Relaxed structures from a DFT study of these cases:
- MoCl5 adsorbed on a full inhibitor layer of 3-hexyne (bound by hexyne → C6H9* + ½ H2; 2.7 per nm²) on bare Cu(111)
- the reaction MoCl5 → MoCl4* + Cl* at a full inhibitor layer of 3-hexyne (bound by hexyne → C6H9* + ½ H2; 2.7 per nm²) on bare Cu(111)
- MoCl5 adsorbed on a full inhibitor layer of 3-hexyne (bound by hexyne → C6H9* + ½ H2; 2.7 per nm²), less one molecule per cell, on bare Cu(111)
- the reaction MoCl5 → MoCl4* + Cl* at a full inhibitor layer of 3-hexyne (bound by hexyne → C6H9* + ½ H2; 2.7 per nm²), less one molecule per cell, on bare Cu(111)

They can include metastable forms and reference structures, such as a clean host or a free molecule. Learned potentials proposed many of the starting structures, and made any amorphous part.

A slab (C18Cl5Cu108H27Mo, net moment 2.9 μB), relaxed in r2SCAN+rVV10 with the first 54 atoms held:
159
Lattice="13.0813 0 0 -6.5407 11.3288 0 0 0 25" pbc="T T F"
Cu 2.907 0 6
Cu 7.267 0 6
Cu 11.628 0 6
Cu 0.727 1.259 6
Cu 5.087 1.259 6
Cu 9.448 1.259 6
Cu -1.454 2.518 6
Cu 2.907 2.518 6
Cu 7.267 2.518 6
Cu 0.727 3.776 6
Cu 5.087 3.776 6
Cu 9.448 3.776 6
Cu -1.454 5.035 6
Cu 2.907 5.035 6
Cu 7.267 5.035 6
Cu -3.634 6.294 6
Cu 0.727 6.294 6
Cu 5.087 6.294 6
Cu -1.454 7.553 6
Cu 2.907 7.553 6
Cu 7.267 7.553 6
Cu -3.634 8.811 6
Cu 0.727 8.811 6
Cu 5.087 8.811 6
Cu -5.814 10.07 6
Cu -1.453 10.07 6
Cu 2.907 10.07 6
Cu 1.454 0 8.056
Cu 5.814 0 8.056
Cu 10.174 0 8.056
Cu -0.727 1.259 8.056
Cu 3.634 1.259 8.056
Cu 7.994 1.259 8.056
Cu 1.454 2.518 8.056
Cu 5.814 2.518 8.056
Cu 10.174 2.518 8.056
Cu -0.727 3.776 8.056
Cu 3.634 3.776 8.056
Cu 7.994 3.776 8.056
Cu -2.907 5.035 8.056
Cu 1.454 5.035 8.056
Cu 5.814 5.035 8.056
Cu -0.727 6.294 8.056
Cu 3.634 6.294 8.056
Cu 7.994 6.294 8.056
Cu -2.907 7.553 8.056
Cu 1.454 7.553 8.056
Cu 5.814 7.553 8.056
Cu -5.087 8.811 8.056
Cu -0.727 8.811 8.056
Cu 3.634 8.811 8.056
Cu -2.907 10.07 8.056
Cu 1.454 10.07 8.056
Cu 5.814 10.07 8.056
Cu 2.167 1.23 10.065
Cu 6.523 1.262 10.14
Cu 10.912 1.254 10.063
Cu -0.011 2.525 10.122
Cu 4.368 2.493 10.078
Cu 8.707 2.546 10.092
Cu 2.174 3.724 10.09
Cu 6.557 3.78 10.141
Cu 0.002 5.025 10.132
Cu 4.335 5.03 10.094
Cu 8.703 5.02 10.15
Cu -2.169 6.259 10.119
Cu 2.165 6.282 10.052
Cu 6.527 6.283 10.102
Cu 0.001 7.534 10.107
Cu 4.362 7.535 10.099
Cu 8.702 7.524 10.093
Cu -2.177 8.815 10.092
Cu 2.165 8.829 10.085
Cu 6.519 8.759 10.11
Cu -4.366 10.058 10.089
Cu -0.034 10.089 10.123
Cu -2.193 11.315 10.127
Cu 2.166 11.312 10.06
Cu 6.507 11.299 10.079
Cu 10.896 3.777 10.191
Cu 4.343 10.056 10.169
Cu 9.432 1.277 11.971
Cu 2.871 7.571 12.029
Cu 7.293 0.01 12.132
Cu 0.701 1.2 12.06
Cu 2.931 2.425 12.126
Cu 5.06 3.765 12.064
Cu 2.853 5.003 12.085
Cu -3.575 6.287 12.122
Cu -1.452 7.567 12.104
Cu -3.642 8.771 12.076
Cu 0.689 8.831 12.103
Cu 7.235 10.029 12.07
Cu 5.128 1.28 12.217
Cu 7.268 2.534 12.22
Cu 11.633 2.48 12.163
Cu 0.771 3.665 12.2
Cu 9.421 3.795 12.245
Cu 7.2 5.12 12.24
Cu 4.97 6.226 12.165
Cu 0.76 6.393 12.174
Cu 7.356 7.548 12.228
Cu 5.068 8.809 12.216
Cu 2.873 10.071 12.186
Cu -3.773 11.252 12.152
Cu 5.078 11.307 12.176
Cu -1.371 5.033 12.3
Cu -1.491 10.057 12.257
C 3.509 1.17 13.634
C 4.279 0.07 13.725
C 1.64 5.177 13.663
C 6.4 6.378 13.718
C 5.579 7.46 13.685
C 0.336 4.891 13.81
Cl 11.473 1.325 14.288
C 4.999 8.515 14.362
C -1.775 10.298 14.396
Cl 1.962 10.434 14.398
Mo 8.97 1.569 14.512
C -0.837 4.918 14.501
H 3.917 8.52 14.471
Cl 6.614 2.075 14.57
H 2.545 2.82 14.614
Cl 9.296 3.952 14.564
H -1.325 3.972 14.7
H 3.479 4.777 14.709
H -0.727 10.307 14.69
H 2.89 6.404 14.836
H -3.717 9.436 14.752
H 1.126 0.744 14.89
C 2.983 1.86 14.886
C 2.563 5.357 14.869
H 6.879 4.715 15.02
H -0.717 6.99 15.041
H -2.376 8.322 15.015
H 6.78 9.569 14.966
C 6.648 5.775 15.095
H 8.645 6.599 15.125
C -2.692 9.355 15.122
H -2.351 6.285 15.157
C -1.287 6.097 15.301
C 5.749 9.418 15.294
H 5.26 10.386 15.381
C 1.924 1.015 15.587
H 3.829 2.063 15.552
H 5.727 5.87 15.683
C 7.787 6.514 15.795
H 2.35 0.097 15.989
H 7.491 7.524 16.078
C 1.955 5.043 16.228
H -2.689 9.592 16.194
H 1.511 4.047 16.251
H 5.767 8.973 16.296
H 1.472 1.571 16.411
H -1.148 5.884 16.368
H 1.178 5.762 16.489
H 8.104 5.974 16.688
Cl 9.258 1.34 16.839
H 2.726 5.089 17

A slab (C18Cl5Cu108H27Mo, net moment 2.5 μB), relaxed in r2SCAN+rVV10 with the first 54 atoms held:
159
Lattice="13.0813 0 0 -6.5407 11.3288 0 0 0 25" pbc="T T F"
Cu 2.907 0 6
Cu 7.267 0 6
Cu 11.628 0 6
Cu 0.727 1.259 6
Cu 5.087 1.259 6
Cu 9.448 1.259 6
Cu -1.454 2.518 6
Cu 2.907 2.518 6
Cu 7.267 2.518 6
Cu 0.727 3.776 6
Cu 5.087 3.776 6
Cu 9.448 3.776 6
Cu -1.454 5.035 6
Cu 2.907 5.035 6
Cu 7.267 5.035 6
Cu -3.634 6.294 6
Cu 0.727 6.294 6
Cu 5.087 6.294 6
Cu -1.454 7.553 6
Cu 2.907 7.553 6
Cu 7.267 7.553 6
Cu -3.634 8.811 6
Cu 0.727 8.811 6
Cu 5.087 8.811 6
Cu -5.814 10.07 6
Cu -1.453 10.07 6
Cu 2.907 10.07 6
Cu 1.454 0 8.056
Cu 5.814 0 8.056
Cu 10.174 0 8.056
Cu -0.727 1.259 8.056
Cu 3.634 1.259 8.056
Cu 7.994 1.259 8.056
Cu 1.454 2.518 8.056
Cu 5.814 2.518 8.056
Cu 10.174 2.518 8.056
Cu -0.727 3.776 8.056
Cu 3.634 3.776 8.056
Cu 7.994 3.776 8.056
Cu -2.907 5.035 8.056
Cu 1.454 5.035 8.056
Cu 5.814 5.035 8.056
Cu -0.727 6.294 8.056
Cu 3.634 6.294 8.056
Cu 7.994 6.294 8.056
Cu -2.907 7.553 8.056
Cu 1.454 7.553 8.056
Cu 5.814 7.553 8.056
Cu -5.087 8.811 8.056
Cu -0.727 8.811 8.056
Cu 3.634 8.811 8.056
Cu -2.907 10.07 8.056
Cu 1.454 10.07 8.056
Cu 5.814 10.07 8.056
Cu 2.155 1.242 10.089
Cu 6.512 1.268 10.122
Cu 10.91 1.257 10.071
Cu -0.001 2.524 10.108
Cu 4.362 2.5 10.091
Cu 8.715 2.524 10.107
Cu 2.177 3.733 10.105
Cu 6.553 3.77 10.135
Cu 0 5.026 10.12
Cu 4.33 5.035 10.125
Cu 8.71 5 10.15
Cu -2.168 6.272 10.101
Cu 2.168 6.284 10.069
Cu 6.522 6.276 10.093
Cu 4.372 7.534 10.116
Cu 8.71 7.521 10.068
Cu 0.016 7.55 10.12
Cu -2.176 8.822 10.08
Cu 2.171 8.827 10.107
Cu 6.523 8.764 10.09
Cu -4.366 10.062 10.075
Cu -0.032 10.079 10.124
Cu -2.186 11.322 10.117
Cu 2.167 11.306 10.054
Cu 6.511 11.313 10.083
Cu 10.897 3.776 10.177
Cu 4.354 10.051 10.173
Cu 9.455 1.225 12.02
Cu 7.242 10.018 12.043
Cu 7.281 0.04 12.087
Cu 0.716 1.198 12.105
Cu 11.603 2.503 12.13
Cu 5.071 3.764 12.09
Cu -3.583 6.278 12.104
Cu -1.454 7.604 12.083
Cu 2.903 7.557 12.052
Cu -3.64 8.768 12.054
Cu -3.764 11.248 12.114
Cu 5.123 1.285 12.245
Cu 2.941 2.436 12.166
Cu 7.273 2.533 12.206
Cu 0.756 3.688 12.167
Cu 2.848 4.993 12.15
Cu -1.413 5.067 12.246
Cu 7.215 5.087 12.208
Cu 4.978 6.221 12.238
Cu 0.754 6.42 12.169
Cu 7.374 7.534 12.152
Cu 5.094 8.8 12.229
Cu 0.712 8.863 12.155
Cu -1.501 10.072 12.248
Cu 2.899 10.084 12.21
Cu 5.056 11.297 12.198
Cu 9.435 3.778 12.264
C 1.493 5.05 13.639
C 4.266 0.064 13.685
C 3.432 1.136 13.655
C 0.144 5.118 13.688
C 6.562 6.397 13.67
C 5.688 7.448 13.696
Cl -0.436 1.591 14.037
Mo 8.843 0.894 14.406
C -1.034 5.125 14.391
C 5.345 8.604 14.379
Cl 1.607 9.82 14.363
C -1.873 10.281 14.404
Cl 6.701 1.816 14.647
Cl 9.542 3.208 14.609
H -1.241 7.257 14.593
H -3.436 8.768 14.557
H 4.302 8.802 14.619
H 2.24 2.561 14.741
H -1.393 4.161 14.738
H 2.862 7.165 14.743
H 7.366 9.243 14.728
H -0.827 10.212 14.685
H 7.789 5.037 14.814
C 2.79 1.642 14.941
H 3.235 4.692 14.866
C 2.233 5.112 14.972
C 7.036 5.806 14.988
H -2.707 6.336 14.997
C -1.616 6.336 15.049
C 6.368 9.385 15.15
H 2.016 0.903 15.184
H 5.4 4.438 15.224
C -2.864 9.46 15.188
H 6.13 10.448 15.162
C 2.324 6.548 15.468
H 7.524 6.616 15.547
H 1.331 6.985 15.595
H 1.688 4.499 15.7
H -3.589 10.109 15.688
C 5.894 5.219 15.805
H -2.353 8.867 15.946
H 4.42 2.643 15.968
Cl 10.279 0.229 16.103
C 3.714 1.831 16.134
H 5.156 5.983 16.058
H -1.337 6.341 16.112
H 6.381 9.044 16.193
H 4.292 0.93 16.345
H 2.851 6.603 16.422
H 6.267 4.768 16.726
H 3.121 2.074 17.018
